Relaxed surfaces of Sc4Sb3Se (Cmmm)

Miller indices refer to the conventional cell with roughly a = 8.2 Å, b = 11.6 Å, c = 4.1 Å. A slab's termination, or an adsorbate's site, needn't be the most stable one. Unless it was free, the lattice is the bulk crystal's, which may come from another functional.

A (201) slab with N added as an adsorbate (1 N, 9 Sb, 12 Sc and 3 Se atoms), relaxed in RPBE with the first 16 atoms held:
25
Lattice="8.2727 0 0 0.0159 8.2727 0 0 0 20.8213" pbc="T T F"
Sb 7.251 3.087 6.012
Sb 3.1 7.245 6.012
Sb 7.256 7.242 6.066
Se 3.087 3.081 6.304
Sc 5.145 1.051 6.35
Sc 1.061 5.143 6.35
Sc 5.158 5.148 6.361
Sc 1.042 1.04 6.482
Se 1.035 1.033 9.161
Sb 5.171 1.033 9.161
Sc 3.085 3.08 9.164
Sc 7.273 3.072 9.161
Sb 1.043 5.169 9.161
Sb 5.179 5.169 9.161
Sc 3.086 7.267 9.161
Sc 7.273 7.259 9.157
Sc 0.961 1.256 11.84
Se 7.559 7.259 11.87
Sc 0.965 4.924 11.974
Sc 5.186 0.696 12.101
Sc 5.175 5.481 12.091
Sb 3.209 3.075 12.241
Sb 7.09 3.082 12.329
Sb 2.682 7.239 12.328
N 4.707 7.227 12.946

A (201) slab (9 Sb, 12 Sc and 3 Se atoms), relaxed in RPBE with the first 16 atoms held:
24
Lattice="8.2727 0 0 0.0159 8.2727 0 0 0 20.8213" pbc="T T F"
Sb 7.251 3.087 6.012
Sb 3.1 7.245 6.012
Sb 7.256 7.242 6.066
Se 3.087 3.081 6.304
Sc 5.145 1.051 6.35
Sc 1.061 5.143 6.35
Sc 5.158 5.148 6.361
Sc 1.042 1.04 6.482
Se 1.035 1.033 9.161
Sb 5.171 1.033 9.161
Sc 3.085 3.08 9.164
Sc 7.273 3.072 9.161
Sb 1.043 5.169 9.161
Sb 5.179 5.169 9.161
Sc 3.086 7.267 9.161
Sc 7.273 7.259 9.157
Sc 1.03 1.024 11.839
Sc 5.2 1.018 11.97
Sc 1.029 5.196 11.97
Sc 5.202 5.189 11.96
Se 7.273 7.258 12.018
Sb 3.104 3.097 12.254
Sb 7.261 3.094 12.306
Sb 3.112 7.253 12.306

A (010) slab (6 Sb, 8 Sc and 2 Se atoms), relaxed in RPBE with the first 8 atoms held:
16
Lattice="4.1382 0 0 0 8.2848 0 0 0 23.7123" pbc="T T F"
Sb 2.069 4.142 5.961
Se 2.069 0 6.145
Sc 0 2.051 6.328
Sc 0 6.233 6.328
Sc 2.069 0 9.076
Sb 0 2.071 9.122
Sb 0 6.214 9.122
Sc 2.069 4.142 9.168
Sb 2.069 0 11.968
Se 2.069 4.142 11.972
Sc 0 2.116 12.097
Sc 0 6.169 12.097
Sc 2.069 4.142 14.674
Sc 2.069 0 14.794
Sb 0 2.093 15.12
Sb 0 6.191 15.12

A (010) slab (6 Sb, 8 Sc and 2 Se atoms), relaxed in RPBE with the first 8 atoms held:
16
Lattice="4.1382 0 0 0 8.2848 0 0 0 23.7123" pbc="T T F"
Sb 0 2.093 6.094
Sb 0 6.192 6.094
Sc 2.069 0 6.351
Sc 2.069 4.142 6.484
Sb 2.069 0 9.168
Sc 0 2.118 9.168
Se 2.069 4.142 9.168
Sc 0 6.167 9.168
Sb 0 2.077 12.051
Sc 2.069 4.142 12.131
Sb 0 6.208 12.051
Sc 2.069 0 12.165
Sc 0 2.055 14.853
Sc 0 6.23 14.853
Se 2.069 0 15.055
Sb 2.069 4.142 15.274

A (010) slab with N added as an adsorbate (1 N, 12 Sb, 16 Sc and 4 Se atoms), relaxed in RPBE with the first 16 atoms held:
33
Lattice="8.2765 0 0 0 8.2848 0 0 0 23.7123" pbc="T T F"
Sb 0 2.093 6.094
Sb 4.138 2.093 6.094
Sb 0 6.192 6.094
Sb 4.138 6.192 6.094
Sc 2.069 0 6.351
Sc 6.207 0 6.351
Sc 2.069 4.142 6.484
Sc 6.207 4.142 6.484
Sb 2.069 0 9.168
Sb 6.207 0 9.168
Sc 0 2.118 9.168
Sc 4.138 2.118 9.168
Se 2.069 4.142 9.168
Se 6.207 4.142 9.168
Sc 0 6.167 9.168
Sc 4.138 6.167 9.168
Sb 4.158 6.201 12.027
Sb 8.256 6.201 12.027
Sc 6.207 0.024 12.146
Sb 0.016 2.079 12.116
Sb 4.123 2.079 12.116
Sc 6.207 4.118 12.125
Sc 2.069 4.151 12.085
Sc 2.069 8.265 12.142
Sc 4.391 6.276 14.826
Sc 8.023 6.276 14.826
Se 2.069 7.982 14.912
Sc 0.337 2.07 15.032
Sc 3.801 2.07 15.032
Se 6.207 0.019 15.077
Sb 6.207 4.023 15.282
Sb 2.069 4.596 15.254
N 2.069 2.561 15.87

A (010) slab with N added as an adsorbate (1 N, 12 Sb, 16 Sc and 4 Se atoms), relaxed in RPBE with the first 16 atoms held:
33
Lattice="8.2765 0 0 0 8.2848 0 0 0 23.7123" pbc="T T F"
Sb 0 2.093 6.094
Sb 4.138 2.093 6.094
Sb 0 6.192 6.094
Sb 4.138 6.192 6.094
Sc 2.069 0 6.351
Sc 6.207 0 6.351
Sc 2.069 4.142 6.484
Sc 6.207 4.142 6.484
Sb 2.069 0 9.168
Sb 6.207 0 9.168
Sc 0 2.118 9.168
Sc 4.138 2.118 9.168
Se 2.069 4.142 9.168
Se 6.207 4.142 9.168
Sc 0 6.167 9.168
Sc 4.138 6.167 9.168
Sb 4.138 2.06 12.033
Sb 4.138 6.223 12.033
Sb 0 2.086 12.09
Sc 2.084 4.142 12.124
Sc 6.193 4.142 12.124
Sb 0 6.197 12.091
Sc 2.051 8.284 12.153
Sc 6.225 8.284 12.153
Sc 4.138 1.799 14.828
Sc 4.138 6.483 14.829
Sc 0 2.345 14.982
Sc 0 5.937 14.983
Se 2.047 0 15.076
Se 6.23 0 15.076
Sb 2.432 4.14 15.245
Sb 5.844 4.14 15.245
N 0 4.14 15.804

A (010) slab (12 Sb, 16 Sc and 4 Se atoms), relaxed in RPBE with the first 16 atoms held:
32
Lattice="8.2765 0 0 0 8.2848 0 0 0 23.7123" pbc="T T F"
Sb 0 2.093 6.094
Sb 4.138 2.093 6.094
Sb 0 6.192 6.094
Sb 4.138 6.192 6.094
Sc 2.069 0 6.351
Sc 6.207 0 6.351
Sc 2.069 4.142 6.484
Sc 6.207 4.142 6.484
Sb 2.069 0 9.168
Sb 6.207 0 9.168
Sc 0 2.118 9.168
Sc 4.138 2.118 9.168
Se 2.069 4.142 9.168
Se 6.207 4.142 9.168
Sc 0 6.167 9.168
Sc 4.138 6.167 9.168
Sb 0.001 6.211 12.05
Sb 4.137 6.211 12.05
Sb 4.139 2.078 12.05
Sb 8.275 2.078 12.05
Sc 2.069 4.143 12.136
Sc 6.207 4.146 12.137
Sc 2.069 0.004 12.167
Sc 6.207 0.001 12.167
Sc 0.008 2.056 14.851
Sc 4.13 2.056 14.851
Sc 4.147 6.24 14.851
Sc 8.268 6.24 14.851
Se 2.069 0.006 15.054
Se 6.207 0.002 15.055
Sb 6.207 4.141 15.266
Sb 2.069 4.154 15.265
